Relaxed crystal structures

Li2MnSnS4 (Pc), relaxed in r2SCAN:
{"group": "Pc", "cell": {"a": 6.451, "b": 6.844, "c": 10.275, "beta": 128.75}, "sites": [["Li", "2a", 0, 0.1608, 0], ["Li", "2a", 0.2511, 0.332, 0.753], ["Mn", "2a", 0.7457, 0.3295, 0.2491], ["Sn", "2a", 0.4969, 0.1702, 0.5011], ["S", "2a", 0.1219, 0.177, 0.4997], ["S", "2a", 0.375, 0.3303, 0.2536], ["S", "2a", 0.6216, 0.1612, 1.0026], ["S", "2a", 0.8648, 0.3362, 0.7467]]}

LiMnCrF6 (P-31c), relaxed in r2SCAN:
{"group": "P-31c", "cell": {"a": 5.008, "c": 9.175}, "sites": [["Mn", "2b", 0, 0, 0], ["Li", "2c", "1/3", "2/3", 0.25], ["Cr", "2d", "2/3", "1/3", 0.25], ["F", "12i", 0.3526, 0.0134, 0.1342]]}

LiMnMoF6 (P-31c), relaxed in r2SCAN:
{"group": "P-31c", "cell": {"a": 5.202, "c": 9.188}, "sites": [["Mn", "2b", 0, 0, 0], ["Li", "2c", "1/3", "2/3", 0.25], ["Mo", "2d", "2/3", "1/3", 0.25], ["F", "12i", 0.3336, -0.0059, 0.1317]]}

LiMnCrCl6 (P312), relaxed in r2SCAN:
{"group": "P312", "cell": {"a": 6.211, "c": 5.782}, "sites": [["Li", "1a", 0, 0, 0], ["Mn", "1d", "1/3", "2/3", 0.5], ["Cr", "1f", "2/3", "1/3", 0.5], ["Cl", "6l", 0.3596, 0.0188, 0.2644]]}

LiMnCrF6 (R3), relaxed in r2SCAN:
{"group": "R3", "cell": {"a": 5.088, "c": 14.823}, "sites": [["Cr", "3a", 0, 0, 0], ["Mn", "3a", 0, 0, 0.1902], ["Li", "3a", 0, 0, 0.6857], ["F", "9b", 0.3063, 0.0322, 0.0805], ["F", "9b", 0.6859, 0.0055, 0.9306]]}

LiMnCrF6 (P42nm), relaxed in r2SCAN:
{"group": "P4_2nm", "cell": {"a": 4.7, "c": 9.266}, "sites": [["Li", "2a", 0, 0, 0], ["Mn", "2a", 0, 0, 0.33], ["Cr", "2a", 0, 0, 0.6663], ["F", "4c", 0.3057, 0.3057, 0.013], ["F", "4c", 0.3124, 0.3124, 0.3231], ["F", "4c", 0.2881, 0.2881, 0.6625]]}

LiMnCrCl6 (R3), relaxed in r2SCAN:
{"group": "R3", "cell": {"a": 6.237, "c": 16.934}, "sites": [["Cr", "3a", 0, 0, 0], ["Mn", "3a", 0, 0, 0.1875], ["Li", "3a", 0, 0, 0.492], ["Cl", "9b", 0.2983, -0.0043, 0.0841], ["Cl", "9b", 0.6904, 0.0132, 0.9222]]}

LiMnCrBr6 (R3), relaxed in r2SCAN:
{"group": "R3", "cell": {"a": 6.631, "c": 18.095}, "sites": [["Cr", "3a", 0, 0, 0], ["Mn", "3a", 0, 0, 0.1827], ["Li", "3a", 0, 0, 0.4945], ["Br", "9b", 0.3047, 0.0005, 0.0838], ["Br", "9b", 0.6845, 0.008, 0.922]]}

LiMnCrF6 (R3), relaxed in r2SCAN:
{"group": "R3", "cell": {"a": 5.192, "c": 13.777}, "sites": [["Cr", "3a", 0, 0, 0], ["Mn", "3a", 0, 0, 0.2076], ["Li", "3a", 0, 0, 0.4891], ["F", "9b", 0.2529, -0.055, 0.0877], ["F", "9b", 0.7162, 0.0366, 0.9201]]}

LiMnCrCl6 (R3), relaxed in r2SCAN:
{"group": "R3", "cell": {"a": 6.222, "c": 17.268}, "sites": [["Cr", "3a", 0, 0, 0], ["Mn", "3a", 0, 0, 0.1855], ["Li", "3a", 0, 0, 0.677], ["Cl", "9b", 0.3002, -0.0005, 0.0823], ["Cl", "9b", 0.6902, 0.0113, 0.9226]]}

LiMn2F6 (C2/c), relaxed in r2SCAN:
{"group": "C2/c", "cell": {"a": 5.149, "b": 8.552, "c": 9.168, "beta": 91.2}, "sites": [["Mn", "4a", 0, 0, 0], ["Li", "4e", 0, 0.3218, 0.25], ["Mn", "4e", 0, 0.6636, 0.25], ["F", "8f", 0.344, 0.0057, 0.1343], ["F", "8f", -0.1627, 0.1642, 0.1274], ["F", "8f", -0.1599, -0.1784, 0.1363]]}

LiMnCrF6 (P312), relaxed in r2SCAN:
{"group": "P312", "cell": {"a": 5.002, "c": 4.596}, "sites": [["Mn", "1a", 0, 0, 0], ["Li", "1d", "1/3", "2/3", 0.5], ["Cr", "1f", "2/3", "1/3", 0.5], ["F", "6l", 0.3523, 0.0129, 0.2688]]}

LiMnCrCl6 (R3), relaxed in PBE:
{"group": "R3", "cell": {"a": 6.286, "c": 17.291}, "sites": [["Cr", "3a", 0, 0, 0], ["Mn", "3a", 0, 0, 0.1854], ["Li", "3a", 0, 0, 0.6761], ["Cl", "9b", 0.2991, 0.0044, 0.0822], ["Cl", "9b", 0.6895, 0.0074, 0.9232]]}
